Relaxed structures: P6/mmm VB2(10-12) on Cmcm V2B3(010)

1 cell of VB2(10-12) on 2 of V2B3(010), with [1-210] along [001]; the film is strained by +1.0% and −0.6% in the plane and +0.1% along its normal. The learned potential PET-MAD placed the film on the substrate, for up to three pairs of terminations. DFT then relaxed up to 6 Å on each side of the interface, with the rest of the substrate held and the rest of the film rigid, and the same atoms of each slab alone.

The interface (40 B and 24 V atoms), relaxed in r2SCAN+rVV10:
64
Lattice="2.9681 0 0 0 6.0405 0 0 0 40.96" pbc="T T F"
V 0.743 1.508 6.621
V 0.743 4.529 6.621
B 2.229 3.015 7.132
B 2.229 6.035 7.132
B 0.743 -0.001 8.101
B 0.743 3.02 8.101
V 2.226 1.511 9.008
V 2.226 4.531 9.008
B 0.742 3.019 9.834
B 0.742 6.04 9.834
B 2.226 0 10.691
B 2.226 3.02 10.691
V 0.742 1.51 11.552
V 0.742 4.53 11.552
B 2.226 0 12.416
B 2.226 3.02 12.416
B 0.742 0 13.356
B 0.742 3.02 13.356
V 2.226 1.51 14.018
V 2.226 4.53 14.018
V 0.742 0 15.663
V 0.742 3.02 15.663
B 2.226 1.51 16.325
B 2.226 4.53 16.325
B 0.742 1.51 17.265
B 0.742 4.53 17.265
V 2.226 0 18.128
V 2.226 3.02 18.128
B 0.742 1.513 18.985
B 0.742 4.529 18.986
B 2.226 1.518 19.846
B 2.226 4.527 19.855
V 0.743 0.006 20.693
V 0.743 3.019 20.713
B 2.227 1.536 21.577
B 2.227 4.535 21.591
B 0.743 1.514 22.474
B 0.743 4.542 22.51
V 2.227 0.012 23.125
V 2.227 2.999 23.231
V 0.743 4.758 24.767
B 0.743 2.506 24.976
B 2.228 3.268 25.452
V 2.228 1.059 25.925
B 2.228 4.808 26.362
B 0.744 5.582 26.772
V 0.744 3.285 27.235
B 0.744 1.033 27.627
B 2.228 1.775 28.067
V 2.228 5.548 28.519
B 2.228 3.274 28.945
B 0.744 4.022 29.381
V 0.744 1.762 29.81
B 0.744 5.522 30.24
B 2.228 0.234 30.667
V 2.227 4.022 31.1
B 2.227 1.747 31.518
B 0.743 2.522 31.954
V 0.744 0.215 32.357
B 0.743 3.997 32.958
B 2.227 4.735 33.423
V 2.227 2.382 33.589
B 2.227 0.253 34.167
B 0.744 1.078 34.391

The strained slab of P6/mmm VB2(10-12) alone (16 B and 8 V atoms), relaxed in r2SCAN+rVV10:
24
Lattice="2.9681 0 0 0 6.0405 0 0 0 23.04" pbc="T T F"
V 0.746 4.759 6.716
B 0.746 2.524 7.005
B 2.23 3.249 7.149
V 2.23 1.098 7.902
B 2.23 4.831 8.226
B 0.746 5.606 8.693
V 0.746 3.346 9.18
B 0.746 1.071 9.561
B 2.23 1.827 9.992
V 2.23 5.589 10.434
B 2.23 3.319 10.868
B 0.746 4.065 11.304
V 0.747 1.8 11.737
B 0.746 5.56 12.167
B 2.231 0.273 12.594
V 2.23 4.06 13.027
B 2.23 1.785 13.445
B 0.746 2.56 13.881
V 0.747 0.253 14.284
B 0.745 4.035 14.885
B 2.229 4.774 15.35
V 2.229 2.421 15.516
B 2.23 0.291 16.094
B 0.747 1.117 16.318

The interface (40 B and 24 V atoms), relaxed in r2SCAN+rVV10:
64
Lattice="2.9681 0 0 0 6.0405 0 0 0 40.96" pbc="T T F"
V 0.743 1.508 6.671
V 0.743 4.529 6.671
B 2.229 3.015 7.181
B 2.229 6.035 7.181
B 0.743 -0.001 8.15
B 0.743 3.02 8.15
V 2.226 1.511 9.057
V 2.226 4.531 9.057
B 0.742 3.019 9.883
B 0.742 6.04 9.883
B 2.226 0 10.74
B 2.226 3.02 10.74
V 0.742 1.51 11.602
V 0.742 4.53 11.602
B 2.226 0 12.465
B 2.226 3.02 12.465
B 0.742 0 13.405
B 0.742 3.02 13.405
V 2.226 1.51 14.067
V 2.226 4.53 14.067
V 0.742 0 15.712
V 0.742 3.02 15.712
B 2.226 1.51 16.374
B 2.226 4.53 16.374
B 0.742 1.51 17.314
B 0.742 4.53 17.314
V 2.226 0 18.178
V 2.226 3.02 18.178
B 0.742 1.51 19.035
B 0.742 4.525 19.038
B 2.226 1.51 19.898
B 2.226 4.524 19.904
V 0.741 6.03 20.737
V 0.741 3.022 20.77
B 2.225 1.521 21.622
B 2.225 4.512 21.648
B 0.741 1.522 22.519
B 0.741 4.5 22.559
V 2.225 0.04 23.186
V 2.224 2.989 23.258
B 0.739 1.227 24.327
B 2.223 1.644 25.015
V 2.22 5.443 25.507
B 2.221 3.226 25.719
B 0.736 3.934 26.222
V 0.737 1.645 26.722
B 0.736 5.431 27.137
B 2.22 0.146 27.589
V 2.22 3.917 28.032
B 2.22 1.656 28.44
B 0.736 2.411 28.878
V 0.736 0.149 29.302
B 0.736 3.915 29.744
B 2.22 4.658 30.174
V 2.22 2.393 30.614
B 2.22 0.11 31.044
B 0.736 0.866 31.47
V 0.736 4.645 31.857
B 0.734 2.361 32.363
B 2.218 3.131 32.805
V 2.22 0.817 33.132
B 2.218 4.686 33.858
B 0.735 5.423 34.042
V 0.734 3.184 34.325

The strained slab of P6/mmm VB2(10-12) alone (16 B and 8 V atoms), relaxed in r2SCAN+rVV10:
24
Lattice="2.9681 0 0 0 6.0405 0 0 0 23.04" pbc="T T F"
B 0.729 0.801 6.721
B 2.213 1.586 6.955
V 2.213 5.503 7.504
B 2.213 3.149 7.719
B 0.729 3.899 8.156
V 0.729 1.662 8.737
B 0.729 5.388 9.131
B 2.213 0.128 9.571
V 2.213 3.887 10.012
B 2.213 1.628 10.44
B 0.729 2.386 10.871
V 0.729 0.116 11.296
B 0.729 3.886 11.735
B 2.213 4.628 12.165
V 2.213 2.363 12.605
B 2.213 0.08 13.034
B 0.729 0.836 13.461
V 0.729 4.616 13.848
B 0.727 2.331 14.354
B 2.211 3.101 14.796
V 2.213 0.787 15.123
B 2.211 4.656 15.849
B 0.728 5.393 16.033
V 0.727 3.154 16.316
